Relaxed structures: amorphous SiO2/HfO2 with an oxide layer of 75% Ra and 25% Ca

Each slab has the added oxide between SiO2 below and HfO2 above. Learned potentials melted, quenched and relaxed it. DFT then relaxed only its middle, for up to 12 steps.

A slab (Ca2Hf24O104Ra6Si24), relaxed in r2SCAN:
160
Lattice="10.5 0 0 0 10.5 0 0 0 30" pbc="T T F"
O 8.751 1.072 5.308
O 0.899 1.515 5.425
O 9.747 3.645 5.516
O 7.981 8.925 5.585
O 6.188 0.344 5.786
O 3.649 1.097 5.84
O 9.071 6.394 5.792
Si 9.928 2.061 5.896
Si 7.746 10.481 6.025
O 7.373 4.471 6.164
Si 8.949 4.845 6.297
Si 2.13 1.106 6.423
Si 8.864 7.868 6.467
O 10.311 8.581 6.546
Si 5.07 1.144 6.638
O 5.533 2.681 6.804
O 1.906 10.106 7
Si 6.373 3.944 7.315
O 9.815 1.931 7.525
O 8.029 0.079 7.631
O 2.064 2.247 7.557
O 5.334 5.141 7.656
Si 0.784 9.171 7.683
O 9.45 4.824 7.854
O 8.181 7.773 7.952
O 4.922 0.519 8.138
O 1.421 7.861 8.369
Si 9.256 0.728 8.464
O 7.304 3.575 8.608
O 10.433 10.126 8.695
O 3.167 4.187 8.805
Si 4.35 5.271 8.924
Si 2.384 2.801 9.02
O 3.718 6.763 9.004
Si 8.5 4.528 9.16
Si 4.226 0.257 9.548
Si 8.234 7.476 9.522
Si 2.631 7.907 9.475
O 3.402 9.357 9.543
O 7.842 5.918 9.705
O 3.357 1.623 9.804
O 8.768 1.047 9.922
O 9.743 7.618 10.05
O 1.206 2.954 10.113
O 7.268 8.593 10.215
O 9.33 3.773 10.257
O 5.147 5.014 10.307
O 5.448 0.125 10.676
O 1.752 7.861 10.875
Si 10.498 3.226 11.22
Si 0.167 8.148 11.259
Si 6.633 9.62 11.298
Si 9.271 0.493 11.37
O 10.286 9.733 11.453
O 7.02 3.744 11.817
Si 5.866 4.868 11.778
O 10.057 1.775 11.936
O 7.784 0.094 11.966
O 6.633 6.253 12.231
Ca 5.583 2.083 12.304
O 0.165 4.177 12.459
O 5.966 8.79 12.477
O 10.279 7.346 12.585
O 4.776 4.383 12.873
Si 6.45 7.469 13.322
Ca 8.47 4.75 13.414
O 7.978 7.71 13.856
O 5.066 1.15 14.073
Si 9.613 7.555 14.095
O 5.285 7.153 14.34
Ra 1.659 3.34 14.6
O 9.876 6.106 14.812
O 10.325 8.77 14.793
Hf 4.841 5.117 14.964
O 2.962 5.568 14.986
O 7 4.875 15.104
Ra 2.521 8.152 15.067
Si 4.858 1.57 15.604
O 4.359 3.145 15.676
O 3.748 0.566 16.288
O 0.871 1.483 16.299
O 6.272 1.336 16.445
O 5.187 5.947 16.791
Hf 10.276 5.908 16.873
Ra 9.414 10.103 16.91
O 0.851 4.189 17.06
O 1.386 7.01 17.113
Hf 7.125 5.331 17.15
O 8.539 7.128 17.241
O 8.928 4.494 17.449
Hf 2.146 0.799 17.563
O 1.728 9.422 17.596
O 8.55 1.963 17.675
Si 6.945 2.035 17.784
O 6.376 3.552 17.937
Ra 5.394 8.543 17.856
Ra 3.301 4.573 18.266
Hf 10.161 3.127 18.482
Hf 1.365 7.922 18.95
O 0.387 1.168 18.972
O 3.346 1.519 19.024
O 6.9 6.211 19.001
O 3.339 7.302 19.044
O 6.549 1.1 19.052
O 10.388 6.367 19.054
Hf 8.486 7.327 19.465
O 10.112 8.939 19.538
O 7.39 8.987 19.617
O 1.182 3.964 19.722
O 9.193 3.875 20.097
O 2.095 9.411 20.413
O 4.803 9.428 20.486
Hf 6.831 0.046 20.722
Hf 0.142 0.096 20.671
Hf 3.477 0.559 20.728
Ra 6.544 4.107 20.69
Hf 0.09 5.19 20.797
Hf 3.64 7.761 20.951
O 8.728 0.758 21.153
O 8.876 6.486 21.238
O 1.723 6.694 21.175
O 5.275 1.357 21.345
O 5.101 6.598 21.339
O 1.684 1.263 21.369
O 3.487 5.185 22.949
O 6.988 5.187 22.947
O 3.489 10.437 22.944
O 6.993 10.436 22.945
O 10.488 10.442 22.947
O 10.495 5.193 22.952
O 3.49 2.463 23.141
O 6.992 2.463 23.14
O 10.49 2.47 23.138
O 3.49 7.712 23.143
O 6.992 7.713 23.141
O 10.492 7.718 23.14
Hf 5.24 1.35 23.428
Hf 1.738 1.352 23.427
Hf 8.742 1.35 23.43
Hf 1.74 6.6 23.435
Hf 5.24 6.599 23.432
Hf 8.742 6.601 23.431
Hf 3.489 3.935 24.532
Hf 6.991 3.934 24.53
Hf 10.491 3.936 24.532
Hf 3.491 9.186 24.529
Hf 6.992 9.186 24.53
Hf 10.491 9.188 24.531
O 1.741 5.229 24.911
O 5.239 5.228 24.905
O 8.738 5.228 24.902
O 1.739 10.48 24.899
O 5.24 10.478 24.901
O 8.739 10.479 24.905
O 1.738 2.786 24.956
O 5.241 2.786 24.955
O 8.742 2.787 24.958
O 1.741 8.04 24.959
O 5.241 8.037 24.955
O 8.742 8.037 24.958

A slab (Ca2Hf24O104Ra6Si24), relaxed in r2SCAN:
160
Lattice="10.5 0 0 0 10.5 0 0 0 30" pbc="T T F"
O 8.5 3.417 5.078
O 6.526 1.433 5.596
Si 7.221 2.867 5.997
O 3.839 0.305 6.166
O 5.876 3.805 6.21
Si 9.366 3.855 6.467
Si 5.399 0.698 6.562
O 9.153 5.465 6.62
O 0.466 3.497 6.687
O 6.089 9.77 6.83
O 1.533 9.385 7.017
Si 2.679 0.043 7.314
O 8.234 2.994 7.35
O 3.312 3.668 7.311
O 7.688 7.738 7.408
O 1.906 1.447 7.545
Si 4.943 3.433 7.521
Si 1.785 3.06 7.612
Si 8.811 6.591 7.74
O 5.182 1.82 7.753
O 10.291 7.312 7.933
Si 6.584 8.789 7.998
Si 1.046 8.331 8.196
O 2.461 7.602 8.639
O 5.242 8.067 8.62
O 5.672 4.279 8.701
O 3.459 9.999 8.66
O 8.081 5.749 8.938
O 7.314 9.8 9.046
O 1.367 3.552 9.109
Si 3.756 8.474 9.191
O 0.505 9.265 9.41
Si 6.797 4.945 9.621
O 3.497 2.415 10.336
O 3.335 5.087 10.264
Si 2.467 3.688 10.368
Si 7.027 0.057 10.507
O 5.918 6.013 10.525
O 5.481 0.659 10.633
O 8.002 1.365 10.553
O 7.431 3.912 10.633
O 3.945 7.744 10.65
Si 4.307 6.191 10.962
Si 0.504 9.184 11.006
Si 4.406 1.591 11.432
Si 8.215 2.722 11.398
O 10.331 7.741 11.399
O 9.75 3.199 11.512
O 2.042 9.269 11.513
Ca 7.798 7.339 11.589
O 7.269 9.487 11.646
O 1.733 3.642 11.796
O 10.21 10.359 11.786
O 3.512 0.679 12.438
O 5.114 2.687 12.383
Si 0.418 3.187 12.635
O 4.213 5.972 12.567
O 7.648 2.607 12.91
Si 2.672 9.863 12.903
Si 10.286 7.319 13.034
O 9.106 6.277 13.132
O 6.485 7.193 13.305
Si 10.288 10.306 13.435
O 0.413 1.812 13.458
Si 6.197 2.954 13.62
O 1.263 6.995 13.556
Si 5.444 6.063 13.665
O 9.793 8.712 13.739
O 3.644 8.86 13.705
O 6.183 4.598 13.806
O 0.264 4.248 13.883
O 1.397 10.135 13.9
Ra 6.547 9.856 14.248
O 9.113 0.447 14.381
Hf 2.896 7.197 14.71
O 6.069 2.109 14.971
O 4.772 6.452 15.088
O 2.485 5.204 15.206
Si 1.036 4.576 15.272
Hf 9.955 1.945 15.444
Ra 7.931 5.953 15.58
O 1.065 3.138 16.12
O 8.854 3.366 16.218
O 0.054 5.441 16.264
O 2.551 7.952 16.433
O 7.283 8.438 16.359
O 9.893 0.872 17.095
Ca 7.02 2.336 17.365
Ra 3.526 10.17 17.586
Ra 0.209 7.699 17.74
Ra 3.923 5.65 17.767
O 6.124 0.323 17.864
Hf 10.449 3.969 17.889
O 6.2 4.311 18.118
Hf 6.99 9.02 18.142
O 1.227 5.179 18.747
O 0.757 2.469 18.91
O 7.731 7.078 18.91
O 5.16 8.508 18.894
O 1.216 9.88 18.883
Hf 9.976 0.553 19.093
O 8.902 4.295 19.118
O 8.856 9.36 19.088
O 8.252 1.671 19.417
Hf 6.963 5.288 19.694
O 2.179 7.453 19.989
O 5.076 5.972 20.062
O 2.801 0.861 20.425
Ra 5.576 1.151 20.648
O 10.104 6.568 20.573
Hf 1.392 5.744 20.687
Hf 1.866 9.314 20.696
Hf 1.68 2.43 20.796
Hf 8.944 2.966 20.778
Hf 5.385 7.776 20.825
Hf 8.684 7.918 20.784
O 10.381 1.393 20.983
O 2.813 4.108 20.971
O 7.148 3.803 21.204
O 6.922 9.233 21.196
O 0.145 4.027 21.317
O 7.152 6.667 21.304
O 10.469 9.168 21.334
O 3.785 9.094 21.359
O 1.766 2.653 22.943
O 5.263 2.657 22.946
O 8.769 2.661 22.942
O 1.768 7.905 22.934
O 5.267 7.908 22.939
O 8.767 7.91 22.943
O 1.767 5.179 23.131
O 5.268 5.183 23.133
O 8.766 5.187 23.14
O 1.769 10.431 23.137
O 5.269 10.436 23.132
O 8.769 10.437 23.129
Hf 0.014 4.068 23.425
Hf 3.517 4.064 23.424
Hf 7.018 4.071 23.427
Hf 0.018 9.319 23.421
Hf 3.519 9.318 23.421
Hf 7.019 9.319 23.421
Hf 1.768 1.402 24.528
Hf 5.268 1.402 24.527
Hf 8.769 1.404 24.523
Hf 1.768 6.652 24.518
Hf 5.268 6.655 24.522
Hf 8.768 6.657 24.528
O 0.016 0.254 24.95
O 3.521 0.255 24.949
O 7.019 0.254 24.949
O 0.014 2.696 24.9
O 3.513 2.697 24.904
O 7.02 2.696 24.897
O 3.518 5.506 24.945
O 0.02 7.947 24.894
O 3.517 7.947 24.893
O 7.017 7.949 24.895
O 0.02 5.506 24.951
O 7.015 5.507 24.956

A slab (Ca2Hf24O104Ra6Si24), relaxed in r2SCAN:
160
Lattice="10.5 0 0 0 10.5 0 0 0 30" pbc="T T F"
O 1.021 2.878 5.481
O 8.848 3.365 5.461
O 9.662 0.844 5.611
O 3.728 3.622 5.646
O 8.934 8.699 5.608
O 1.872 5.429 5.668
O 8.555 5.945 5.69
O 5.6 1.878 5.949
O 6.349 4.383 5.942
Si 10.038 2.383 6
Si 2.183 3.877 6.076
Si 7.954 4.515 6.207
O 3.03 7.819 6.295
Si 8.817 10.15 6.343
Si 5.149 3.364 6.394
Si 9.135 7.288 6.41
O 4.617 9.996 6.463
O 7.244 10.468 6.46
Si 1.817 6.752 6.623
O 0.26 7.228 6.587
Si 5.798 0.552 6.839
Si 4.233 8.568 7.13
O 5.679 7.827 7.325
O 10.024 2.492 7.628
O 2.139 3.711 7.697
O 8.171 4.303 7.822
O 8.223 7.359 7.768
O 9.385 9.998 7.844
O 4.959 3.397 8.022
O 2.187 6.271 8.134
O 5.723 0.973 8.421
Si 6.803 7.678 8.494
Si 9.48 3.697 8.57
O 3.749 8.803 8.644
O 1.15 9.013 8.641
O 0.044 4.913 8.673
Si 1.66 4.864 8.729
Si 5.089 2.252 9.149
Si 10.202 9.527 9.125
O 6.544 6.331 9.395
O 6.971 8.905 9.524
Si 2.484 8.811 9.625
O 3.65 2.089 9.95
O 9.132 2.917 9.892
O 9.501 8.411 10.048
O 10.115 0.401 10.095
O 1.837 4.507 10.346
O 2.739 7.445 10.49
O 5.89 2.451 10.581
Si 8.066 8.769 10.775
O 2.494 9.978 10.758
Si 9.699 1.751 10.884
Si 6.719 6.146 10.999
Si 4.466 2.216 11.389
O 0.693 2.285 11.415
O 7.397 4.75 11.455
O 5.199 6.437 11.549
Si 0.945 3.889 11.585
O 7.618 7.385 11.581
Si 3.757 7.158 11.725
O 8.058 9.986 11.75
O 10.015 4.569 11.969
O 8.719 2.244 12.132
O 4.307 0.809 12.205
Si 3.171 10.078 12.248
O 4.164 3.521 12.274
Si 8.484 3.899 12.392
O 4.015 8.637 12.418
O 2.952 6.076 12.597
O 1.786 3.905 13.028
Si 3.318 4.592 13.171
O 2.231 10.325 13.488
Ra 6.569 9.307 13.718
O 8.219 4.136 13.928
Ca 1.326 1.726 14.205
O 3.873 4.76 14.605
Ra 10.407 5.082 15.021
O 10.22 2.374 15.646
O 5.185 7.463 15.832
O 8.043 8.603 15.912
O 5.806 10.389 16.083
O 2.379 2.019 16.179
Hf 4.298 5.729 16.428
Ra 2.728 9.4 16.55
Ra 7.41 2.558 16.62
O 2.356 5.923 16.622
O 0.067 7.224 16.599
O 5.056 3.908 16.756
Hf 6.216 8.775 17.006
O 0.214 10.3 16.951
Hf 0.543 1.942 17.336
Hf 9.483 8.756 17.263
Hf 3.813 2.593 17.634
O 0.274 4.079 17.935
Hf 1.016 6.189 18.09
O 4.74 6.254 18.337
O 4.751 9.056 18.422
O 2.454 1.11 18.518
O 7.73 8.906 18.47
O 9.422 1.514 18.579
O 5.376 1.943 18.564
O 8.097 4.309 18.627
O 3.057 3.997 18.807
O 2.268 7.556 18.889
O 9.901 7.591 19.036
Hf 4.234 7.574 19.698
Hf 9.511 4.162 19.869
Ra 5.929 4.458 20.113
O 0.731 5.438 20.088
O 6.219 7.473 20.232
Hf 8.155 7.775 20.202
Ra 6.021 0.217 20.293
Hf 2.374 0.778 20.439
Hf 9.735 0.949 20.441
O 0.791 2.476 20.441
O 0.754 10.162 20.358
Hf 2.25 4.189 20.565
Ca 1.043 7.922 20.768
O 8.618 5.889 20.904
O 3.415 9.57 20.918
O 8.593 2.59 20.978
O 3.354 5.928 20.975
O 8.593 9.65 20.965
O 3.391 2.49 21.055
O 10.082 0.787 22.635
O 10.083 4.282 22.639
O 10.083 7.788 22.637
O 4.835 0.79 22.654
O 4.833 4.288 22.654
O 4.836 7.784 22.653
O 2.307 0.786 22.841
O 7.554 0.783 22.838
O 2.309 4.282 22.844
O 7.554 4.285 22.832
O 2.31 7.787 22.843
O 7.555 7.783 22.829
Hf 3.425 2.534 23.14
Hf 8.672 2.534 23.116
Hf 3.426 6.035 23.137
Hf 8.673 6.034 23.116
Hf 3.423 9.537 23.136
Hf 8.671 9.534 23.115
Hf 0.831 0.784 24.224
Hf 6.09 0.782 24.236
Hf 0.835 4.281 24.226
Hf 6.09 4.284 24.233
Hf 0.834 7.785 24.224
Hf 6.092 7.781 24.231
O 4.796 2.538 24.613
O 7.238 2.535 24.649
O 10.04 2.533 24.591
O 4.794 6.035 24.613
O 7.239 6.034 24.647
O 10.041 6.035 24.591
O 4.794 9.537 24.608
O 7.238 9.528 24.65
O 10.038 9.54 24.59
O 1.982 2.531 24.661
O 1.981 6.034 24.653
O 1.98 9.534 24.657

A slab (Ca2Hf24O104Ra6Si24), relaxed in r2SCAN:
160
Lattice="10.5 0 0 0 10.5 0 0 0 30" pbc="T T F"
O 0.058 4.29 5.297
O 0.013 8.662 5.289
O 9.067 2.102 5.405
O 8.322 10.027 5.367
O 1.52 6.485 5.539
O 8.272 7.332 5.562
O 2.578 8.879 5.628
O 6.614 1.457 5.686
O 2.605 4.09 5.662
O 8.034 4.657 5.759
Si 9.034 8.709 5.938
Si 8.101 0.973 6.041
Si 9.26 3.594 5.965
Si 1.323 4.971 6.036
Si 1.286 8.006 6.017
O 4.25 2.17 6.146
O 4.821 10.1 6.052
O 4.728 7.453 6.183
Si 5.319 1.043 6.542
O 4.949 4.838 6.484
Si 3.943 8.838 6.479
Si 3.852 3.66 6.574
Si 8.076 6.075 6.566
Si 5.199 6.271 7.189
O 6.773 6.34 7.45
O 9.481 3.463 7.583
O 9.29 6.03 7.647
O 1.049 8.034 7.629
O 9.126 8.83 7.563
O 8.233 0.871 7.664
O 1.112 4.947 7.664
O 5.707 0.946 8.132
O 3.523 3.583 8.134
O 3.565 8.89 8.057
Si 10.117 4.784 8.287
O 4.507 6.543 8.636
Si 10.39 8.672 8.565
O 0.25 10.284 8.655
Si 7.152 0.854 8.883
O 1.491 1.993 8.911
Si 2.695 3.086 9.401
Si 0.391 1.026 9.646
Si 3.644 8.64 9.635
O 7.206 2.191 9.818
O 10.155 4.865 9.842
O 7.327 10.053 9.826
O 9.749 2.086 10.027
Si 3.722 5.901 10.026
O 2.623 4.587 10.101
O 10.305 8.226 10.134
O 5.195 8.576 10.075
O 2.866 7.326 10.233
O 3.605 2.144 10.421
O 3.058 9.991 10.369
Si 8.433 2.478 10.875
Si 6.191 9.524 10.866
O 0.534 0.215 11.106
Si 3.71 0.704 11.24
O 4.766 5.595 11.165
O 5.326 0.315 11.415
Ca 9.405 5.793 11.523
Si 0.133 9.188 11.463
O 8.242 3.874 11.614
O 8.285 1.287 11.982
O 6.813 8.612 12.041
Ra 5.527 3.502 12.3
O 1.364 8.568 12.333
O 9.347 8.977 12.391
O 3.192 0.99 12.714
O 0.697 6.029 12.998
Si 7.94 8.784 13.215
Si 1.588 7.278 13.267
Si 8.279 1.162 13.595
Ra 1.237 2.487 13.886
O 7.504 10.218 13.902
O 7.313 2.353 14.143
O 9.709 1.038 14.265
O 8.039 7.614 14.263
O 2.566 7.52 14.453
Ra 4.3 9.993 14.747
O 4.962 3.342 15.547
O 2.784 1.306 15.919
Hf 6.79 2.642 16.076
O 6.355 0.739 16.336
O 1.54 3.831 16.25
O 8.911 3.005 16.427
Ra 8.871 9.975 16.51
Ra 8.252 6.149 16.687
Hf 3.321 3.014 16.798
Ra 1.948 6.462 17.052
O 6.784 3.99 17.65
O 10.281 7.971 17.585
O 4.048 9.561 17.578
Hf 10.433 3.086 17.704
Ca 1.999 0.089 17.924
O 6.771 8.727 17.869
O 10.285 0.985 18.112
Hf 5.659 10.483 18.136
O 4.803 1.986 18.271
O 10.172 5.004 18.332
O 2.016 2.334 18.35
O 3.536 4.575 18.392
O 7.411 1.161 18.872
O 2.043 8.445 19.008
Hf 6.632 2.934 19.246
O 7.91 6.444 19.31
Hf 0.047 8.316 19.533
O 8.74 9.358 19.518
O 9.377 2.968 19.554
Hf 7.066 8.187 19.734
Hf 3.341 2.286 19.817
O 4.98 7.083 19.759
O 3.194 0.361 20.013
Hf 9.356 0.878 19.973
Hf 3.677 8.698 20.102
O 5.694 9.771 20.108
Hf 9.129 5.096 20.201
Hf 3.857 5.385 20.23
O 5.005 3.333 20.474
O 0.479 10.082 20.509
O 10.396 6.733 20.671
O 2.311 3.704 20.82
O 7.39 3.851 20.843
O 2.587 6.641 20.986
O 7.997 0.967 21.603
O 0.009 1.591 21.784
O 10.227 4.667 21.946
O 2.98 9.154 21.896
O 8.018 5.853 22.03
O 4.601 5.067 22.146
O 8.19 8.684 22.086
O 5.506 8.441 22.227
Hf 1.109 3.236 22.392
Hf 6.093 3.548 22.413
Hf 1.395 10.39 22.427
Hf 6.535 10.287 22.495
O 5.398 1.627 22.567
Hf 1.001 6.497 22.649
O 0.543 8.466 22.763
O 2.422 1.786 22.919
Hf 6.672 6.97 23.174
Hf 9.092 1.472 23.337
O 2.037 4.692 23.398
O 7.726 2.967 23.459
Hf 8.881 4.78 23.555
Hf 3.88 8.607 23.63
Hf 9.265 8.75 23.796
O 10.413 0.022 23.948
O 6.603 5.043 23.861
O 2.584 7.02 23.856
Hf 4.008 1.377 24
O 10.189 3.16 23.98
Hf 3.891 5.28 23.961
O 9.964 6.44 24.041
O 7.915 10.428 24.003
O 5.199 10.188 24.121
O 2.686 10.169 24.16
O 4.969 6.993 24.394
O 4.338 3.327 24.475
O 7.731 7.728 24.567

A slab (Ca2Hf24O104Ra6Si24), relaxed in r2SCAN:
160
Lattice="10.5 0 0 0 10.5 0 0 0 30" pbc="T T F"
O 4.976 3.59 5.431
O 7.311 4.863 5.483
O 5.118 6.359 5.492
O 6.064 8.851 5.543
O 5.819 0.955 5.633
O 8.697 2.614 5.737
O 8.28 0.032 5.764
O 0.345 1.408 5.81
O 3.318 1.573 5.91
Si 5.746 4.946 5.948
O 3.46 8.271 6.146
Si 4.845 2.131 6.183
O 9.864 5.05 6.241
Si 5.002 7.804 6.221
Si 6.719 10.214 6.168
Si 9.296 1.217 6.313
Si 8.514 4.124 6.295
Si 1.825 1.175 6.487
O 1.703 10.051 6.493
O 1.164 7.209 6.698
Si 2.095 8.552 6.973
O 7.664 7.313 7.066
Si 0.31 5.913 7.272
O 5.679 4.941 7.58
O 5.481 2.404 7.693
O 1.847 2.175 7.775
O 7.958 3.794 7.792
O 5.318 7.782 7.821
O 6.62 9.999 7.805
O 9.252 0.925 7.943
O 1.253 4.799 8.005
Si 6.4 3.652 8.264
O 9.771 6.56 8.298
Si 8.422 7.463 8.378
O 2.117 8.838 8.572
Si 1.799 3.466 8.754
Si 5.643 9.071 8.755
O 8.858 8.914 8.972
O 4.357 10.012 9.072
Si 8.871 0.096 9.308
O 3.259 3.418 9.473
Si 2.853 9.726 9.683
O 0.638 2.905 9.799
O 6.544 3.496 9.841
O 8.023 6.667 9.839
O 1.907 0.473 9.993
Ca 9.704 4.938 10.031
O 7.456 0.934 10.121
O 6.125 8.32 10.133
O 10.006 0.497 10.394
O 1.287 5.35 10.554
Si 0.806 1.538 10.773
Si 6.592 2.167 10.772
Si 3.571 2.914 10.989
Si 7.003 7.186 10.977
O 4.952 1.959 11.134
O 3.117 8.972 11.118
O 2.412 2.009 11.672
O 6.781 5.668 11.7
O 3.561 4.32 11.826
Si 2.152 5.184 11.843
O 0.017 2.188 12.154
O 7.111 2.889 12.173
O 7.507 8.103 12.229
O 9.109 4.482 12.371
O 2.582 6.657 12.42
Si 3.405 8.055 12.423
O 4.985 7.698 12.522
Si 7.444 4.488 12.62
Ca 3.829 0.515 12.981
O 1.189 4.529 13.044
Si 10.352 3.513 13.074
Si 6.282 8.382 13.305
O 5.981 9.922 13.639
O 2.957 8.881 13.729
O 6.986 4.603 14.162
O 10.019 3.246 14.6
O 6.62 7.463 14.59
O 4.186 1.466 14.911
Ra 6.7 1.771 14.905
Ra 1.772 6.52 14.981
O 4.078 5.42 15.464
Hf 5.923 5.774 15.648
Ra 3.925 9.643 16.249
Ra 8.263 8.685 16.544
Ra 3.085 3.024 16.629
O 0.476 7.639 16.797
O 6.54 0.132 17.04
Ra 9.279 3.77 17.002
O 6.577 4.424 17.029
O 5.934 7.285 17.046
O 1.973 0.736 17.345
O 7.444 2.31 18.637
O 9.732 5.856 18.6
O 10.173 1.993 18.729
O 4.872 2.217 18.726
Hf 0.51 7.479 18.721
O 9.898 9.401 18.674
O 4.671 5.518 18.79
O 4.729 9.35 18.797
Hf 0.91 0.386 18.909
Hf 6.241 0.561 18.929
Hf 5.763 7.4 18.996
Hf 6.217 4.031 19.068
O 2.012 6.379 19.317
O 7.262 8.776 19.253
O 1.871 8.978 19.326
O 7.099 6.017 19.535
O 2.54 3.7 19.765
O 2.388 0.727 20.282
Hf 8.899 2.219 20.275
Hf 3.375 5.45 20.281
O 7.648 0.543 20.416
Hf 3.674 2.252 20.394
Hf 8.915 5.536 20.386
Hf 3.511 9.402 20.361
Hf 8.818 9.371 20.386
O 7.672 3.878 20.476
O 4.504 7.488 20.733
O 9.834 7.495 20.743
O 4.904 0.467 20.821
O 10.146 0.434 20.861
O 4.935 3.918 20.859
O 10.102 3.947 20.876
O 3.642 2.215 22.491
O 8.893 2.211 22.49
O 3.644 5.708 22.486
O 8.892 5.713 22.486
O 3.642 9.225 22.483
O 8.89 9.223 22.482
O 0.917 2.213 22.689
O 6.168 2.21 22.68
O 0.915 5.71 22.683
O 6.166 5.706 22.687
O 0.915 9.215 22.68
O 6.164 9.21 22.683
Hf 5.049 0.461 22.972
Hf 10.299 0.463 22.974
Hf 5.049 3.957 22.977
Hf 10.301 3.96 22.978
Hf 5.055 7.458 22.973
Hf 10.302 7.463 22.97
Hf 2.386 2.212 24.077
Hf 7.633 2.208 24.073
Hf 2.387 5.71 24.069
Hf 7.637 5.707 24.071
Hf 2.386 9.215 24.067
Hf 7.637 9.212 24.069
O 3.675 0.463 24.445
O 8.924 0.46 24.447
O 3.677 3.962 24.449
O 8.925 3.962 24.446
O 3.679 7.464 24.439
O 8.929 7.464 24.439
O 1.233 0.46 24.501
O 6.482 0.461 24.498
O 1.236 3.964 24.504
O 6.485 3.956 24.502
O 1.24 7.463 24.492
O 6.49 7.458 24.498

A slab (Ca2Hf24O104Ra6Si24), relaxed in r2SCAN:
160
Lattice="10.5 0 0 0 10.5 0 0 0 31" pbc="T T F"
O 4.485 0.013 5.394
O 4.401 7.62 5.456
O 4.502 2.638 5.94
O 2.312 8.982 6.034
Si 3.951 9.093 5.993
O 3.802 5.15 6.136
Si 5.057 1.201 6.391
O 6.688 1.162 6.556
Si 4.222 6.594 6.737
O 2.048 3.235 6.768
Si 3.596 3.694 6.784
O 0.42 6.954 7.171
Si 1.615 8.083 7.243
O 8.996 0.065 7.443
O 10.227 4.294 7.394
O 5.656 6.439 7.48
O 4.698 9.013 7.456
O 8.428 6.353 7.669
O 2.917 7.122 7.652
Si 7.608 0.792 7.872
O 4.47 0.941 7.908
Si 0.862 3.185 7.868
Si 9.959 5.845 7.91
O 0.916 9.347 8.044
O 0.477 1.61 8.051
Si 10.395 0.1 8.305
O 4.059 3.789 8.332
Si 6.963 6.134 8.372
Si 5.059 10.08 8.604
O 8.03 2.126 8.743
O 6.933 4.547 8.662
O 6.671 10.283 8.771
O 1.39 3.783 9.295
O 10.27 5.844 9.502
Si 7.277 3.264 9.619
O 6.806 7.111 9.62
O 5.827 2.599 9.933
Si 4.341 3.207 9.859
O 4.069 9.942 9.869
O 10.063 10.362 9.891
O 3.389 1.982 10.345
Si 0.973 5.006 10.298
O 2.156 6.092 10.6
Si 3.317 0.487 10.881
O 8.133 3.642 10.882
Si 7.05 7.846 11.019
O 1.783 0.187 11.104
O 4.219 4.236 11.137
Si 0.379 9.841 11.22
O 8.567 8.059 11.338
O 0.868 8.275 11.278
O 6.019 9.074 11.277
Ca 8.803 5.652 11.481
O 0.31 4.594 11.662
Si 2.05 7.265 11.72
O 3.451 8.085 11.725
O 6.565 6.715 12.121
Si 4.656 9.045 12.172
O 4.122 0.087 12.3
O 10.156 10.3 12.554
Ra 9.822 2.459 12.762
Si 4.202 4.367 12.769
O 4.364 5.945 13.159
O 1.71 6.656 13.213
O 2.684 4.108 13.373
O 8.431 4.875 13.543
Si 5.673 6.807 13.489
O 5.347 3.579 13.589
O 5.205 8.428 13.611
Ra 8.42 8.991 13.867
Si 1.846 5.294 14.142
O 7.821 2.295 14.609
O 0.363 4.712 14.569
Si 9.36 5.431 14.738
O 6.547 6.353 14.71
Hf 6.769 4.028 15.029
O 9.625 6.985 15.027
Ra 4.892 0.436 15.6
O 2.535 5.707 15.565
O 8.522 4.771 15.998
O 2.4 0.016 16.105
O 10.341 1.63 16.243
O 7.677 10.207 16.161
Hf 8.311 1.493 16.383
O 5.379 4.814 16.355
Ra 1.356 8.155 16.373
O 2.751 2.976 16.707
O 6.545 2.579 16.791
Hf 3.596 4.694 17.049
O 4.621 8.679 17.064
Hf 1.573 1.378 17.154
Ra 7.189 7.031 17.257
Ra 10.204 4.686 17.968
O 10.01 7.595 18.26
O 8.569 1.978 18.412
O 2.294 5.575 18.512
Si 4.367 8.268 18.553
O 0.8 0.035 18.722
Hf 6.498 3.094 18.822
O 4.465 3.709 18.768
O 7.673 4.648 18.799
O 1.028 2.62 18.903
O 3.198 1.105 19.029
O 5.035 6.869 19.008
O 2.756 8.288 19.042
O 6.32 1.261 19.706
Hf 9.959 1.422 19.664
Hf 2.924 2.944 19.759
O 4.962 9.181 19.799
Hf 9.43 8.168 20.006
O 7.654 7.294 20.105
Hf 2.259 10.166 20.127
Hf 2.058 6.599 20.166
O 0.001 6.326 20.694
O 9.396 10.236 20.691
O 9.524 3.007 20.861
Ca 8.112 5.027 20.885
O 6.438 3.628 20.985
O 1.685 4.197 21.035
O 3.746 5.898 20.993
Hf 5.679 0.111 21.054
Hf 5.438 7.36 21.076
O 1.181 8.667 21.071
O 1.246 1.194 21.311
O 3.727 0.243 21.636
O 3.937 2.867 21.575
O 6.571 8.995 21.842
O 9.318 8.129 22.074
Hf 0.343 2.987 22.323
O 3.986 8.068 22.339
Hf 3.062 4.678 22.522
Hf 5.731 3.049 22.718
O 6.457 6.551 22.695
Hf 10.359 9.925 22.658
Hf 10.494 6.574 22.802
O 6.542 0.903 22.873
O 1.997 6.274 23.018
Hf 2.901 1.183 23.253
O 10.09 4.607 23.299
Hf 7.763 8.226 23.334
O 10.049 1.439 23.396
O 2.148 3.111 23.425
O 4.782 4.735 23.527
O 7.57 3.314 23.591
O 1.615 10.238 23.557
O 0.528 8.149 23.805
Hf 2.62 8.307 23.808
O 8.826 6.648 24.041
O 8.705 9.905 23.952
O 4.617 1.925 24.077
Hf 8.338 1.564 24.511
O 3.737 10.039 24.509
Hf 5.656 10.49 24.49
Hf 5.424 6.448 24.55
Hf 8.463 4.691 24.726
O 6.222 8.518 24.661
O 3.67 7.179 25.052
O 6.809 5.449 25.524
O 9.061 3.035 25.63
O 6.896 0.872 25.681
